Relaxed point defects in PbTi2O6 (Pbcn)

Each is one defect in a periodic cell, named by the atoms that it adds and removes. Nearby atoms may have rearranged, and its site needn't be the most stable one. Unless it was free, the lattice is the bulk crystal's, which may come from another functional.

Pb in place of one Ti atom (O96Pb17Ti31, charge -1, atomic moments summing to 0.9 μB), loosely relaxed in r2SCAN:
144
Lattice="0 -11.3411 0 0 -5.6705 10.1296 -14.1066 0 0" pbc="T T T"
O -1.375 -3.34 0.143
O -1.361 -8.993 0.164
O -5.717 -6.175 0.157
O -5.682 -0.512 0.159
O -1.186 -0.659 0.44
O -5.86 -9.153 0.464
O -10.47 -6.357 0.53
O -1.192 -6.306 0.493
O -5.868 -3.482 0.464
O -10.419 -0.715 0.527
O -10.699 -9.22 0.568
O -10.678 -3.541 0.551
Ti -4.611 -10.391 1.133
Ti -2.436 -7.559 1.149
Ti -4.636 -4.742 1.143
Ti -2.451 -1.892 1.119
Pb -0.022 -10.248 1.23
Ti -9.449 -10.397 1.326
Ti -11.708 -7.501 1.319
Pb -7.053 -7.381 1.264
Pb -0.006 -4.483 1.284
Pb -7.022 -1.722 1.264
Ti -9.467 -4.697 1.391
Ti -11.68 -1.833 1.412
O -3.636 -12.049 1.975
O -12.842 -11.893 2.04
O -8.223 -9.153 2.044
O -3.433 -9.202 1.967
O -3.663 -6.382 1.974
O -12.92 -6.257 2.046
O -3.466 -3.56 1.969
O -8.222 -3.477 2.075
O -12.896 -8.895 2.277
O -8.408 -6.169 2.349
O -8.341 -11.853 2.356
O -12.742 -3.292 2.388
O -1.418 -2.405 2.614
O -5.68 -10.839 2.695
O -1.416 -7.955 2.733
O -5.716 -5.177 2.698
O -10.355 -10.766 2.989
O -1.228 -10.663 2.955
O -5.882 -7.867 2.995
O -10.673 -7.72 3.004
O -1.191 -5.022 2.995
O -5.844 -2.202 3.001
O -10.452 -4.948 3.079
O -10.666 -2.142 3.093
Ti -4.62 -12.288 3.668
Ti -2.416 -9.462 3.668
Ti -4.644 -6.628 3.674
Ti -2.449 -3.779 3.657
Pb -0.037 -12.54 3.821
Pb -7.06 -9.647 3.775
Pb -14.097 -6.774 3.773
Pb -7.035 -3.957 3.808
Ti -9.446 -12.32 3.92
Pb -11.671 -9.468 3.919
Ti -9.465 -6.585 3.912
Ti -11.654 -3.771 3.954
O -3.411 -13.469 4.497
O -3.649 -10.632 4.512
O -3.454 -7.783 4.526
O -3.649 -4.965 4.504
O -8.195 -13.542 4.609
O -8.256 -7.871 4.577
O -12.919 -5.024 4.598
O -13.023 -10.818 4.741
O -8.41 -10.831 4.896
O -8.393 -5.174 4.889
O -12.678 -13.729 4.969
O -12.824 -7.959 4.989
O -5.697 -11.853 5.225
O -1.402 -9.012 5.235
O -5.706 -6.182 5.236
O -1.361 -3.327 5.219
O -5.883 -9.164 5.511
O -1.192 -6.306 5.518
O -5.854 -3.484 5.537
O -10.458 -12.032 5.591
O -1.272 -11.939 5.621
O -10.474 -6.377 5.61
O -10.616 -3.56 5.609
O -10.64 -9.158 5.784
Ti -2.427 -13.206 6.202
Ti -4.626 -10.392 6.19
Ti -2.429 -7.54 6.174
Ti -4.613 -4.731 6.202
Pb -7.028 -13.058 6.34
Pb -7.059 -7.412 6.307
Pb -0.004 -4.531 6.321
Pb -0.037 -10.177 6.392
Ti -11.691 -13.201 6.478
Ti -9.452 -10.414 6.483
Ti -11.654 -7.504 6.525
Ti -9.456 -4.719 6.468
O -3.438 -9.219 7.042
O -3.637 -6.38 7.04
O -3.426 -14.908 7.058
O -8.206 -14.83 7.135
O -3.67 -12.057 7.053
O -8.213 -9.166 7.148
O -12.923 -12.006 7.2
O -12.923 -6.279 7.155
O -12.71 -14.705 7.416
O -8.397 -11.861 7.437
O -8.399 -6.203 7.409
O -12.765 -8.973 7.493
O -1.368 -8.012 7.745
O -1.362 -13.683 7.766
O -5.705 -10.847 7.752
O -5.686 -5.172 7.766
O -5.866 -7.868 8.047
O -5.865 -13.538 8.066
O -1.208 -10.695 8.099
O -10.443 -4.968 8.145
O -1.18 -5.025 8.056
O -10.652 -13.485 8.152
O -10.473 -10.645 8.163
O -10.689 -7.785 8.179
Ti -2.428 -15.135 8.728
Ti -4.617 -12.29 8.736
Ti -2.466 -9.447 8.73
Ti -4.643 -6.626 8.718
Pb -0.001 -6.827 8.85
Pb -7.022 -15.29 8.859
Pb -0.047 -12.457 8.889
Pb -7.034 -9.649 8.869
Ti -11.673 -15.146 8.973
Ti -9.473 -12.304 8.988
Ti -11.676 -9.474 9.018
Ti -9.436 -6.641 8.989
O -12.922 -16.362 9.633
O -3.625 -16.306 9.581
O -3.424 -13.462 9.573
O -3.653 -10.64 9.574
O -3.436 -7.813 9.554
O -8.234 -13.544 9.671
O -12.936 -10.682 9.69
O -8.212 -7.879 9.661
O -8.367 -16.521 9.926
O -12.725 -13.647 9.906
O -8.407 -10.835 9.96
O -12.747 -7.986 9.994
